Relaxed point defects in NaMoSSe (P-1)

Each is one defect in a periodic cell, named by the atoms that it adds and removes. Nearby atoms may have rearranged, and its site needn't be the most stable one. Unless it was free, the lattice is the bulk crystal's, which may come from another functional.

One Mo vacancy (Mo15Na16S16Se16, charge +2), relaxed in r2SCAN+rVV10:
63
Lattice="1.6235 -7.2918 -7.0109 -8.5897 -1.136 -7.0099 8.5626 5.028 -7.0057" pbc="T T T"
Mo -0.303 -4.778 -17.575
Mo 1.549 -0.991 -17.54
Se 1.586 -3.387 -16.246
Se -1.782 -3.307 -16.111
Se 5.075 -3.417 -16.011
S 3.281 -0.273 -16.013
S -3.556 -6.387 -15.89
S -0.005 -0.208 -15.873
Na 1.61 -5.327 -14.054
Na 6.757 -2.257 -14.083
Na 3.357 -2.238 -14.084
Na -3.487 -2.297 -13.964
Na -0.064 -2.272 -14.048
Na 10.15 -2.239 -13.979
Na 1.643 0.851 -14.011
Na -5.126 -5.366 -13.906
Na -1.898 -5.379 -13.914
S -0.07 -4.351 -12.223
S 3.39 1.788 -12.195
S 3.344 -4.139 -12.049
S -0.023 1.951 -12.048
Se -5.229 -7.418 -11.878
S -3.494 -4.137 -11.914
Se 1.6 -1.249 -11.933
Se 8.413 -1.239 -11.92
Se -1.713 -1.142 -11.833
Se 5.115 -1.14 -11.83
Mo 1.444 -3.595 -10.558
Mo -0.032 -5.997 -10.527
Mo -5.471 -3.608 -10.513
Mo -1.541 -3.565 -10.531
Mo 5.234 -3.565 -10.544
Mo -3.601 0.172 -10.509
Mo 3.169 0.151 -10.496
Mo 0.132 0.251 -10.467
Mo 6.973 0.258 -10.474
Mo 4.913 2.547 -10.535
Mo 1.909 2.614 -10.526
Se -3.518 -2.282 -9.208
Se 3.321 -2.257 -9.212
Se 6.839 3.911 -9.226
Se -6.922 -2.105 -9.094
Se -0.028 -2.125 -9.107
S -1.727 -5.272 -9.022
S 5.059 0.741 -9.007
S -1.783 0.788 -8.974
S 1.601 -5.255 -8.891
S 1.69 0.96 -8.825
Na -3.451 -4.262 -7.089
Na 6.805 1.938 -7.068
Na -0.145 -4.198 -7.011
Na 1.721 -1.154 -7.044
Na -5.135 -1.142 -6.961
Na 3.393 1.89 -6.97
Na -1.867 -1.092 -6.947
S 1.651 -3.225 -5.215
S 5.105 2.942 -5.204
S -1.732 -3.024 -5.022
Se 0.039 -0.077 -4.888
Se 3.344 -0.088 -4.869
Se -3.561 -0.062 -4.811
Mo 0.173 -2.431 -3.544
Mo 1.695 1.414 -3.457

One Mo vacancy (Mo15Na16S16Se16, charge -2, atomic moments summing to 1.7 μB), relaxed in r2SCAN+rVV10:
63
Lattice="1.6235 -7.2918 -7.0109 -8.5897 -1.136 -7.0099 8.5626 5.028 -7.0057" pbc="T T T"
Na 1.62 -3.357 -20.956
Mo -0.314 -4.783 -17.558
Mo 1.448 -0.985 -17.506
Se 1.562 -3.401 -16.226
Se -1.756 -3.28 -16.091
Se 5.047 -3.372 -16.026
S 3.227 -0.29 -15.986
S -3.493 -6.301 -15.834
S -0.047 -0.162 -15.849
Na 3.357 -2.223 -14.094
Na 6.745 -2.238 -14.093
Na -0.063 -2.248 -14.043
Na 1.646 0.847 -14.028
Na -5.169 -5.377 -13.889
Na -1.89 -5.361 -13.889
Na -3.471 -2.319 -13.938
S -0.078 -4.352 -12.241
S 3.365 1.773 -12.191
S 3.394 -4.143 -12.054
S -3.509 -4.189 -11.955
S 0 1.976 -12.021
Se -5.182 -7.377 -11.867
Se 1.608 -1.268 -11.945
Se 8.427 -1.261 -11.927
Se -1.72 -1.11 -11.848
Se 5.123 -1.129 -11.84
Mo 1.462 -3.652 -10.563
Mo -1.548 -3.513 -10.577
Mo -0.205 -5.99 -10.538
Mo -5.525 -3.577 -10.549
Mo 5.27 -3.531 -10.535
Mo -3.662 0.145 -10.505
Mo 3.172 0.129 -10.492
Mo 0.151 0.225 -10.478
Mo 6.983 0.247 -10.481
Mo 4.882 2.525 -10.515
Mo 1.885 2.602 -10.522
Se -3.546 -2.268 -9.219
Se 3.322 -2.282 -9.199
Se 6.783 3.916 -9.212
Se 0.002 -2.169 -9.091
Se -6.9 -2.09 -9.064
S 1.633 -5.384 -8.998
S -1.762 -5.239 -8.955
S 5.06 0.737 -8.995
S -1.786 0.754 -8.99
S 1.694 0.948 -8.82
Na -3.498 -4.257 -7.122
Na -0.117 -4.253 -7.045
Na 1.696 -1.161 -7.023
Na -1.775 -1.12 -6.967
Na 3.407 1.92 -7.013
Na -0.01 1.952 -7.038
Na 6.816 1.967 -7.043
Na -5.143 -1.116 -6.947
S 1.58 -3.243 -5.211
S 5.108 2.924 -5.199
S -1.748 -3.022 -5.017
Se -3.46 -0.094 -4.87
Se 3.353 -0.104 -4.937
Se 0.083 0.007 -4.85
Mo 0.142 -2.393 -3.519
Mo 1.928 1.401 -3.477

One Mo vacancy (Mo15Na16S16Se16, charge -4), relaxed in r2SCAN+rVV10:
63
Lattice="1.6235 -7.2918 -7.0109 -8.5897 -1.136 -7.0099 8.5626 5.028 -7.0057" pbc="T T T"
Mo -0.305 -4.781 -17.567
Mo 1.437 -1.013 -17.515
Se 1.572 -3.424 -16.201
Se -1.724 -3.268 -16.083
Se 5.039 -3.251 -16.12
S 3.264 -0.316 -15.986
S -3.463 -6.287 -15.834
S -0.003 -0.192 -15.821
Na 6.806 -2.263 -14.113
Na 3.357 -2.233 -14.03
Na -1.745 0.78 -14.014
Na 1.647 0.864 -14.022
Na -1.766 -5.371 -13.876
Na -0.064 -2.343 -13.922
S 3.376 1.772 -12.215
S -3.532 -4.144 -12.094
S 3.431 -4.144 -12.059
S -0.057 -4.401 -12.04
S 0.002 1.994 -12.034
Se -5.233 -7.32 -11.886
Se 8.428 -1.274 -11.941
Se 1.641 -1.246 -11.939
Se -1.733 -1.138 -11.843
Se 5.14 -1.112 -11.832
Mo -5.452 -3.644 -10.589
Mo -1.689 -3.62 -10.576
Mo 1.58 -3.611 -10.566
Mo 4.906 2.55 -10.552
Mo -3.477 -5.848 -10.51
Mo 5.289 -3.519 -10.524
Mo -3.66 0.152 -10.51
Mo 0.162 0.233 -10.476
Mo 3.191 0.159 -10.489
Mo 7.014 0.245 -10.462
Mo 1.892 2.613 -10.547
Se -3.565 -2.23 -9.201
Se 3.372 -2.191 -9.161
Se -0.037 -2.166 -9.112
Se -6.866 -2.119 -9.102
Se 6.803 3.793 -9.122
S 1.713 -5.32 -8.952
S -1.776 0.755 -9.003
S 5.064 0.785 -9.004
S -1.773 -5.32 -8.917
S 1.704 0.995 -8.825
Na 1.562 -7.277 -7.106
Na -0.098 -4.257 -7.145
Na -3.433 -4.205 -7.105
Na 3.354 -4.209 -7.039
Na 1.637 -1.163 -7.002
Na -5.142 -1.103 -6.98
Na 5.093 -1.106 -7.011
Na 3.421 1.957 -7.034
Na -1.752 -1.087 -6.927
Na -0.018 1.904 -6.89
S 1.584 -3.293 -5.216
S 5.104 2.937 -5.204
S -1.725 -3.041 -5.018
Se -3.5 -0.107 -4.892
Se 0.062 -0.071 -4.861
Se 3.339 -0.098 -4.931
Mo 0.157 -2.422 -3.514
Mo 1.91 1.421 -3.451

One Mo vacancy (Mo15Na16S16Se16, charge -1, atomic moments summing to 0.9 μB), loosely relaxed in r2SCAN+rVV10:
63
Lattice="1.6235 -7.2918 -7.0109 -8.5897 -1.136 -7.0099 8.5626 5.028 -7.0057" pbc="T T T"
Na 1.619 -3.364 -20.965
Mo -0.317 -4.783 -17.557
Mo 1.454 -0.992 -17.525
Se 1.56 -3.397 -16.231
Se -1.757 -3.274 -16.092
Se 5.035 -3.365 -16.022
S 3.227 -0.302 -16
S -0.026 -0.144 -15.856
S -3.494 -6.3 -15.835
Na 3.352 -2.23 -14.077
Na 6.745 -2.249 -14.084
Na 1.608 -5.334 -14.049
Na -0.064 -2.242 -14.046
Na 1.644 0.854 -14.009
Na -5.18 -5.384 -13.915
Na -1.89 -5.357 -13.898
Na -3.477 -2.325 -13.935
S -0.093 -4.348 -12.241
S 3.368 1.781 -12.188
S 3.394 -4.144 -12.051
S -0.007 1.976 -12.02
Se -5.186 -7.373 -11.873
S -3.552 -4.209 -11.898
Se 1.608 -1.263 -11.941
Se 8.428 -1.262 -11.932
Se -1.728 -1.119 -11.846
Se 5.13 -1.123 -11.833
Mo 1.454 -3.648 -10.567
Mo -1.554 -3.511 -10.566
Mo -0.207 -5.99 -10.54
Mo -5.503 -3.633 -10.538
Mo 5.27 -3.53 -10.534
Mo -3.667 0.14 -10.503
Mo 3.176 0.136 -10.492
Mo 0.148 0.229 -10.475
Mo 7.006 0.254 -10.483
Mo 4.875 2.549 -10.51
Mo 1.884 2.61 -10.523
Se -3.55 -2.282 -9.215
Se 3.321 -2.278 -9.204
Se 6.79 3.919 -9.217
Se 0.003 -2.167 -9.091
Se -6.884 -2.101 -9.083
S 1.635 -5.387 -9.008
S -1.75 -5.24 -8.955
S 5.069 0.745 -9.001
S -1.789 0.755 -8.99
S 1.696 0.957 -8.822
Na -3.486 -4.255 -7.107
Na -0.11 -4.252 -7.044
Na 1.694 -1.152 -7.032
Na -5.139 -1.115 -6.951
Na -1.773 -1.116 -6.967
Na 3.408 1.913 -7.008
Na 6.816 1.964 -7.043
S 1.592 -3.244 -5.217
S 5.105 2.918 -5.197
S -1.75 -3.019 -5.012
Se -3.464 -0.083 -4.873
Se 3.345 -0.123 -4.922
Se 0.082 0.006 -4.853
Mo 0.152 -2.381 -3.535
Mo 1.929 1.4 -3.479

One Mo vacancy (Mo15Na16S16Se16, charge -3, atomic moments summing to 2.6 μB), relaxed in r2SCAN+rVV10:
63
Lattice="1.6235 -7.2918 -7.0109 -8.5897 -1.136 -7.0099 8.5626 5.028 -7.0057" pbc="T T T"
Mo -0.318 -4.783 -17.563
Mo 1.422 -0.996 -17.514
Se 1.555 -3.408 -16.226
Se -1.757 -3.292 -16.081
Se 5.046 -3.362 -16.043
S 3.21 -0.302 -15.989
S -3.488 -6.304 -15.834
S -0.054 -0.167 -15.839
Na 3.352 -2.229 -14.099
Na 6.745 -2.224 -14.115
Na -6.946 -8.364 -13.954
Na -0.062 -2.258 -14.031
Na 1.64 0.85 -14.031
Na -5.157 -5.371 -13.878
Na -1.885 -5.384 -13.858
Na -3.461 -2.318 -13.928
S -0.062 -4.36 -12.227
S 3.362 1.766 -12.196
S -3.501 -4.187 -11.95
S 3.387 -4.135 -12.043
S -0.005 1.988 -12.03
Se -5.213 -7.35 -11.863
Se 1.609 -1.257 -11.945
Se 8.406 -1.268 -11.929
Se -1.717 -1.105 -11.854
Se 5.116 -1.133 -11.837
Mo -5.525 -3.587 -10.554
Mo -1.517 -3.505 -10.556
Mo -0.14 -6.014 -10.53
Mo 1.464 -3.623 -10.543
Mo 5.268 -3.533 -10.532
Mo -3.662 0.144 -10.508
Mo 3.172 0.133 -10.487
Mo 0.148 0.233 -10.482
Mo 6.976 0.239 -10.469
Mo 4.885 2.523 -10.53
Mo 1.879 2.61 -10.53
Se -3.548 -2.27 -9.223
Se 3.333 -2.272 -9.184
Se 6.787 3.902 -9.211
Se -6.9 -2.094 -9.068
Se 0.007 -2.131 -9.082
S 1.652 -5.358 -8.978
S -1.751 -5.237 -8.955
S 5.054 0.743 -8.986
S -1.786 0.757 -8.996
S 1.689 0.966 -8.824
Na -3.498 -4.265 -7.146
Na -0.12 -4.242 -7.06
Na 1.702 -1.158 -7.023
Na -1.778 -1.133 -6.97
Na -0.018 1.939 -7.028
Na 3.398 1.932 -7.017
Na 6.814 1.973 -7.042
Na -5.15 -1.113 -6.936
S 1.571 -3.252 -5.214
S 5.101 2.927 -5.204
S -1.752 -3.045 -5.011
Se -3.455 -0.141 -4.928
Se 3.353 -0.103 -4.942
Se 0.094 -0.015 -4.861
Mo 0.139 -2.403 -3.518
Mo 1.93 1.399 -3.473

One Se vacancy (Mo16Na16S16Se15, charge +2), loosely relaxed in r2SCAN+rVV10:
63
Lattice="1.6235 -7.2918 -7.0109 -8.5897 -1.136 -7.0099 8.5626 5.028 -7.0057" pbc="T T T"
Mo -0.329 -4.778 -17.557
Mo 1.446 -0.978 -17.511
Se 1.554 -3.386 -16.215
Se -1.797 -3.284 -16.145
Se 5.106 -3.269 -16.099
S 3.338 -0.37 -16.006
S -3.539 -6.308 -15.822
S -0.033 -0.159 -15.834
Na -1.717 -5.347 -14.06
Na 1.549 -5.319 -14.033
Na 3.345 -2.282 -14.034
Na 6.756 -2.26 -13.994
Na -0.094 -2.236 -14.046
Na 1.665 0.814 -14.013
Na 5.079 0.803 -13.981
S 3.405 -4.293 -12.154
S 3.346 1.81 -12.202
S -3.457 -4.283 -12.143
S -0.089 -4.221 -12.104
S -0.003 2.039 -11.998
Se 1.623 -1.285 -11.923
Se 8.457 -1.242 -11.928
Se -5.181 -7.304 -11.819
Se -1.738 -1.148 -11.776
Se 5.081 -1.139 -11.801
Mo -5.219 -3.662 -10.589
Mo 1.717 -3.681 -10.618
Mo -1.809 -3.599 -10.562
Mo 0.166 0.235 -10.56
Mo 4.919 2.525 -10.557
Mo -0.272 -5.955 -10.49
Mo -3.313 -5.934 -10.475
Mo 5.068 -3.539 -10.534
Mo -3.687 0.153 -10.477
Mo 3.161 0.171 -10.505
Mo 6.994 0.252 -10.476
Mo 1.892 2.636 -10.51
Se 6.794 3.915 -9.195
Se -6.795 -2.164 -9.136
Se -3.432 -2.207 -9.131
Se 3.141 -2.186 -9.131
S 1.632 -5.385 -9.011
S -1.74 0.724 -9.026
S 5.062 0.77 -9.007
S -1.768 -5.178 -8.818
S 1.653 0.949 -8.844
Na 3.447 1.905 -7.081
Na -0.022 -4.25 -7.016
Na 3.325 -4.235 -7.009
Na -5.179 -1.112 -6.982
Na -1.73 -1.13 -7.02
Na 1.627 -1.067 -6.964
Na 5.103 -1.143 -7.027
Na 6.814 1.965 -6.983
S 1.67 -3.191 -5.168
S 5.046 2.954 -5.149
S -1.7 -3.022 -5.029
Se 3.414 -0.16 -4.929
Se -3.439 -0.093 -4.921
Se 0.027 0.007 -4.801
Mo 0.157 -2.412 -3.508
Mo 1.935 1.317 -3.477
Na 0.014 -0.009 -0.035

One Se vacancy (Mo16Na16S16Se15, charge -2), loosely relaxed in r2SCAN+rVV10:
63
Lattice="1.6235 -7.2918 -7.0109 -8.5897 -1.136 -7.0099 8.5626 5.028 -7.0057" pbc="T T T"
Mo -0.312 -4.787 -17.556
Mo 1.431 -0.992 -17.517
Se 1.56 -3.394 -16.204
Se -1.768 -3.252 -16.098
Se 5.098 -3.274 -16.094
S 3.323 -0.367 -16.003
S -3.506 -6.291 -15.834
S -0.027 -0.145 -15.836
Na -5.217 -5.337 -14.019
Na -1.775 -5.346 -14.028
Na 1.584 -5.34 -13.989
Na -0.09 -2.269 -14.002
Na 3.339 -2.278 -14.003
Na 6.767 -2.245 -14.03
Na -1.767 0.812 -13.997
Na 1.652 0.8 -13.99
S -0.137 -4.33 -12.179
S 3.349 1.774 -12.204
S 3.412 -4.214 -12.072
S -3.428 -4.167 -12.018
S -0.003 2.011 -12.015
Se 1.597 -1.309 -11.885
Se 8.446 -1.255 -11.938
Se -5.175 -7.29 -11.834
Se -1.7 -1.13 -11.785
Se 5.109 -1.128 -11.819
Mo 1.537 -3.715 -10.634
Mo -5.376 -3.644 -10.569
Mo 4.913 2.516 -10.557
Mo -0.271 -5.984 -10.5
Mo -3.303 -5.902 -10.465
Mo -1.602 -3.48 -10.51
Mo 5.194 -3.54 -10.543
Mo -3.651 0.149 -10.486
Mo 3.164 0.143 -10.485
Mo 0.161 0.252 -10.507
Mo 7.003 0.25 -10.472
Mo 1.888 2.625 -10.529
Se -3.519 -2.236 -9.172
Se 6.793 3.898 -9.202
Se 3.237 -2.233 -9.146
Se -6.848 -2.141 -9.104
S 1.611 -5.371 -9
S -1.748 0.731 -9.002
S 5.066 0.767 -8.999
S -1.732 -5.132 -8.825
S 1.684 0.978 -8.829
Na -0.027 -4.203 -7.066
Na -1.739 -1.171 -7.091
Na 1.617 -1.138 -7.095
Na -3.48 -4.218 -7.016
Na 5.07 -1.158 -7.012
Na -5.164 -1.121 -7.009
Na 3.412 1.924 -7.023
S 1.638 -3.238 -5.21
S 5.088 2.924 -5.186
S -1.708 -3.028 -5.033
Se -3.467 -0.125 -4.92
Se 3.364 -0.148 -4.934
Se 0.034 -0.026 -4.866
Mo 0.176 -2.403 -3.53
Mo 1.921 1.371 -3.467
Na 0.006 0.008 -0.02

One Se vacancy (Mo16Na16S16Se15, charge +1, atomic moments summing to 0.9 μB), loosely relaxed in r2SCAN+rVV10:
63
Lattice="1.6235 -7.2918 -7.0109 -8.5897 -1.136 -7.0099 8.5626 5.028 -7.0057" pbc="T T T"
Mo -0.324 -4.779 -17.548
Mo 1.441 -0.976 -17.513
Se 1.56 -3.391 -16.218
Se -1.766 -3.256 -16.108
Se 5.096 -3.275 -16.105
S 3.326 -0.367 -16.007
S -3.499 -6.302 -15.823
S -0.023 -0.138 -15.832
Na -1.727 -5.348 -14.074
Na 1.591 -5.297 -13.998
Na 3.355 -2.273 -14.025
Na 6.759 -2.272 -13.996
Na -0.086 -2.238 -14.037
Na -1.773 0.808 -13.997
Na 1.662 0.811 -14.001
Na 5.083 0.81 -13.978
S 3.347 1.791 -12.204
S -3.489 -4.275 -12.14
S -0.162 -4.263 -12.141
S 3.414 -4.19 -12.066
S -0.005 2.013 -12.007
Se 1.617 -1.3 -11.923
Se 8.452 -1.235 -11.928
Se -5.197 -7.312 -11.83
Se -1.733 -1.167 -11.785
Se 5.125 -1.125 -11.8
Mo -5.258 -3.656 -10.589
Mo 1.547 -3.675 -10.597
Mo -1.831 -3.608 -10.556
Mo 0.18 0.222 -10.556
Mo 4.917 2.521 -10.559
Mo -0.303 -5.974 -10.491
Mo -3.338 -5.941 -10.487
Mo 5.236 -3.529 -10.523
Mo 3.17 0.146 -10.503
Mo -3.661 0.153 -10.483
Mo 7.008 0.269 -10.472
Mo 1.89 2.623 -10.518
Se 6.789 3.909 -9.203
Se -3.434 -2.206 -9.122
Se 3.213 -2.228 -9.149
Se -6.801 -2.143 -9.131
S 1.596 -5.387 -8.999
S -1.729 0.723 -9.021
S 5.06 0.771 -9.005
S -1.795 -5.194 -8.823
S 1.667 0.948 -8.844
Na -0.039 -4.237 -7.04
Na 3.319 -4.243 -7.042
Na -5.182 -1.115 -6.987
Na -1.712 -1.116 -7.021
Na 1.665 -1.099 -7.017
Na 5.092 -1.147 -7.028
Na 3.417 1.925 -7.048
S 1.662 -3.202 -5.179
S 5.086 2.926 -5.176
S -1.695 -3.01 -5.028
Se -3.464 -0.108 -4.935
Se 3.399 -0.139 -4.924
Se 0.035 0.025 -4.811
Mo 0.172 -2.396 -3.513
Mo 1.937 1.363 -3.465
Na -0.001 -0.023 -0.03

One Se vacancy (Mo16Na16S16Se15, charge -1, atomic moments summing to 0.9 μB), loosely relaxed in r2SCAN+rVV10:
63
Lattice="1.6235 -7.2918 -7.0109 -8.5897 -1.136 -7.0099 8.5626 5.028 -7.0057" pbc="T T T"
Mo -0.318 -4.782 -17.559
Mo 1.427 -0.991 -17.521
Se 1.561 -3.398 -16.214
Se -1.763 -3.263 -16.102
Se 5.098 -3.275 -16.095
S 3.314 -0.371 -16.006
S -3.499 -6.3 -15.828
S -0.029 -0.149 -15.836
Na -1.768 -5.353 -14.028
Na -5.218 -5.342 -14.011
Na 1.598 -5.34 -13.995
Na -0.084 -2.269 -14.011
Na 3.338 -2.273 -14.012
Na 6.766 -2.251 -14.028
Na -1.765 0.81 -14
Na 1.653 0.805 -13.999
Na 5.08 0.808 -14.018
S -0.123 -4.335 -12.187
S 3.349 1.782 -12.206
S 3.401 -4.177 -12.05
S -3.454 -4.168 -12.034
S 0.001 2.022 -12.024
Se 1.599 -1.293 -11.901
Se 8.442 -1.253 -11.94
Se -5.182 -7.292 -11.831
Se -1.694 -1.132 -11.774
Se 5.119 -1.128 -11.813
Mo 1.502 -3.66 -10.585
Mo -5.388 -3.645 -10.563
Mo 4.912 2.515 -10.556
Mo -0.287 -5.995 -10.5
Mo -3.318 -5.907 -10.474
Mo -1.608 -3.524 -10.529
Mo 5.244 -3.532 -10.527
Mo -3.664 0.141 -10.49
Mo 3.173 0.142 -10.495
Mo 0.175 0.26 -10.521
Mo 7.003 0.253 -10.478
Mo 1.893 2.629 -10.526
Se -3.506 -2.246 -9.178
Se 3.247 -2.239 -9.153
Se 6.785 3.894 -9.206
Se -6.838 -2.139 -9.101
S 1.604 -5.38 -9.003
S -1.746 0.726 -9.009
S 5.062 0.764 -8.999
S -1.745 -5.151 -8.822
S 1.693 0.968 -8.829
Na -0.03 -4.221 -7.061
Na -1.737 -1.177 -7.097
Na 1.623 -1.137 -7.088
Na 5.075 -1.153 -7.011
Na -5.162 -1.125 -7.007
Na 3.402 1.932 -7.016
S 1.629 -3.232 -5.207
S 5.092 2.917 -5.187
S -1.707 -3.019 -5.031
Se -3.475 -0.121 -4.924
Se 3.364 -0.143 -4.929
Se 0.04 -0.003 -4.832
Mo 0.174 -2.398 -3.521
Mo 1.932 1.373 -3.469
Na 0.006 0.007 -0.023

One S vacancy (Mo16Na16S15Se16, charge -2), loosely relaxed in r2SCAN+rVV10:
63
Lattice="1.6235 -7.2918 -7.0109 -8.5897 -1.136 -7.0099 8.5626 5.028 -7.0057" pbc="T T T"
Mo -0.307 -4.776 -17.577
Mo 1.426 -1.002 -17.508
Se 1.567 -3.403 -16.217
Se -1.766 -3.282 -16.11
Se 5.09 -3.27 -16.106
S 3.304 -0.381 -15.999
S -3.517 -6.332 -15.814
S -0.037 -0.153 -15.832
Na -1.816 -5.362 -14.015
Na -0.082 -2.261 -14.025
Na 3.344 -2.287 -13.982
Na 6.765 -2.264 -14.014
Na 1.657 0.852 -14.03
S -0.119 -4.369 -12.213
S 3.374 1.768 -12.196
S -3.453 -4.172 -12.026
S 3.309 -4.197 -11.977
Se 8.446 -1.26 -11.955
S 0.015 2.04 -12.047
Se -5.192 -7.297 -11.863
Se 1.585 -1.246 -11.945
Se -1.716 -1.124 -11.831
Se 5.114 -1.147 -11.816
Mo -5.404 -3.685 -10.578
Mo 4.924 2.523 -10.56
Mo -3.343 -5.911 -10.469
Mo 1.344 -3.666 -10.5
Mo -1.581 -3.55 -10.528
Mo 5.24 -3.568 -10.526
Mo -3.666 0.124 -10.485
Mo 3.168 0.131 -10.498
Mo 7 0.243 -10.476
Mo 0.156 0.269 -10.486
Mo 1.897 2.625 -10.543
Mo -0.136 -5.918 -10.427
Se -3.534 -2.28 -9.194
Se 3.269 -2.32 -9.186
Se 6.837 3.967 -9.168
Se -6.834 -2.126 -9.108
Se -0.037 -2.112 -9.067
S -1.774 0.768 -9.005
S 5.06 0.769 -9.001
S -1.737 -5.191 -8.834
S 1.708 0.99 -8.834
Na 1.638 -7.151 -7.189
Na -0.014 -4.203 -7.132
Na -3.467 -4.224 -7.032
Na 3.368 -4.204 -7.03
Na -5.153 -1.132 -6.992
Na -1.769 -1.129 -6.996
Na 1.668 -1.137 -7.005
Na 5.085 -1.144 -7.023
Na -0.017 1.938 -6.995
Na 3.368 1.945 -6.972
Na 6.835 1.982 -7.005
S 1.606 -3.268 -5.204
S 5.081 2.894 -5.193
S -1.715 -3.042 -5.03
Se 3.368 -0.158 -4.932
Se -3.436 -0.106 -4.907
Se 0.066 0.003 -4.792
Mo 0.159 -2.405 -3.521
Mo 1.951 1.31 -3.46

One S vacancy (Mo16Na16S15Se16, charge +1, atomic moments summing to 0.9 μB), loosely relaxed in r2SCAN+rVV10:
63
Lattice="1.6235 -7.2918 -7.0109 -8.5897 -1.136 -7.0099 8.5626 5.028 -7.0057" pbc="T T T"
Mo -0.316 -4.788 -17.559
Mo 1.436 -1 -17.509
Se 1.564 -3.402 -16.223
Se -1.753 -3.262 -16.115
Se 5.093 -3.225 -16.086
S 3.302 -0.327 -15.949
S -3.502 -6.321 -15.835
S -0.02 -0.135 -15.841
Na -1.804 -5.331 -14.035
Na 3.336 -2.269 -14.006
Na 6.779 -2.269 -14.049
Na -0.077 -2.235 -14.037
Na 1.648 0.829 -13.975
Na -0.003 3.884 -13.995
S -0.09 -4.354 -12.212
S 3.38 1.807 -12.201
S -3.493 -4.189 -12.041
S 3.395 -4.174 -12.039
S 0.013 1.997 -12.012
Se 1.609 -1.273 -11.925
Se 8.444 -1.258 -11.94
Se -5.162 -7.289 -11.815
Se -1.723 -1.141 -11.832
Se 5.141 -1.122 -11.83
Mo 1.473 -3.669 -10.563
Mo -5.416 -3.65 -10.565
Mo -0.249 -5.93 -10.462
Mo -1.609 -3.654 -10.533
Mo 5.264 -3.541 -10.528
Mo -3.669 0.121 -10.504
Mo 3.183 0.15 -10.51
Mo 0.155 0.235 -10.48
Mo 7.012 0.26 -10.477
Mo 4.916 2.548 -10.537
Mo 1.904 2.631 -10.517
Mo -3.366 -5.854 -10.402
Se -3.506 -2.346 -9.208
Se 3.313 -2.256 -9.213
Se 6.786 3.95 -9.195
Se -0.053 -2.229 -9.096
Se -6.846 -2.135 -9.097
S -1.783 0.745 -9.002
S 5.07 0.774 -9.009
S 1.58 -5.369 -8.944
S 1.716 0.965 -8.83
Na -3.438 -4.258 -7.074
Na -0.164 -4.276 -7.095
Na 3.348 -4.208 -7.021
Na 1.656 -1.158 -7.026
Na -5.131 -1.126 -7.005
Na -1.753 -1.109 -6.981
Na 5.09 -1.12 -7.009
Na -0.003 1.947 -7.033
Na 3.415 1.945 -7.027
Na 6.83 1.96 -7.017
S 1.605 -3.261 -5.207
S 5.097 2.905 -5.188
S -1.722 -3.021 -5.025
Se 3.335 -0.136 -4.923
Se -3.488 -0.05 -4.855
Se 0.024 0.007 -4.828
Mo 0.169 -2.392 -3.531
Mo 1.894 1.373 -3.457

One S vacancy (Mo16Na16S15Se16, charge -1, atomic moments summing to 0.8 μB), loosely relaxed in r2SCAN+rVV10:
63
Lattice="1.6235 -7.2918 -7.0109 -8.5897 -1.136 -7.0099 8.5626 5.028 -7.0057" pbc="T T T"
Mo -0.308 -4.779 -17.569
Mo 1.426 -1 -17.511
Se 1.565 -3.403 -16.222
Se -1.759 -3.276 -16.112
Se 5.094 -3.271 -16.106
S 3.312 -0.378 -16.01
S -3.512 -6.33 -15.819
S -0.036 -0.159 -15.833
Na -5.192 -5.322 -14.019
Na -1.81 -5.35 -14.023
Na 1.608 -5.348 -14.004
Na -0.077 -2.268 -14.02
Na 3.348 -2.278 -13.991
Na 6.761 -2.269 -14.008
Na 1.654 0.844 -14.027
S -0.123 -4.376 -12.202
S 3.367 1.778 -12.2
S -3.459 -4.163 -12.022
S 3.339 -4.185 -11.992
Se 8.448 -1.257 -11.951
Se 1.596 -1.246 -11.951
S 0.009 2.032 -12.043
Se -5.189 -7.288 -11.847
Se -1.707 -1.126 -11.824
Se 5.119 -1.139 -11.812
Mo -5.414 -3.65 -10.56
Mo 4.923 2.513 -10.552
Mo -0.265 -6.011 -10.489
Mo -3.31 -5.921 -10.475
Mo 1.39 -3.64 -10.528
Mo 5.249 -3.556 -10.522
Mo -1.584 -3.545 -10.518
Mo -3.658 0.12 -10.49
Mo 3.169 0.134 -10.502
Mo 7.001 0.246 -10.479
Mo 0.16 0.26 -10.49
Mo 1.894 2.626 -10.535
Se -3.539 -2.279 -9.2
Se 3.29 -2.306 -9.184
Se 6.814 3.928 -9.182
Se -6.854 -2.13 -9.09
Se -0.024 -2.127 -9.067
S -1.771 0.764 -9.003
S 5.06 0.76 -9
S -1.732 -5.19 -8.817
S 1.71 0.985 -8.831
Na 1.617 -7.159 -7.184
Na -0.015 -4.203 -7.106
Na -3.472 -4.224 -7.023
Na -5.172 -1.135 -7.001
Na -1.764 -1.132 -7.004
Na 1.671 -1.13 -7.002
Na 5.099 -1.135 -7.017
Na 3.377 1.949 -6.982
Na 6.838 1.974 -7.001
S 1.617 -3.257 -5.203
S 5.087 2.899 -5.191
S -1.711 -3.031 -5.025
Se -3.477 -0.121 -4.932
Se 3.369 -0.142 -4.943
Se 0.051 0.011 -4.772
Mo 0.167 -2.406 -3.517
Mo 1.941 1.323 -3.465
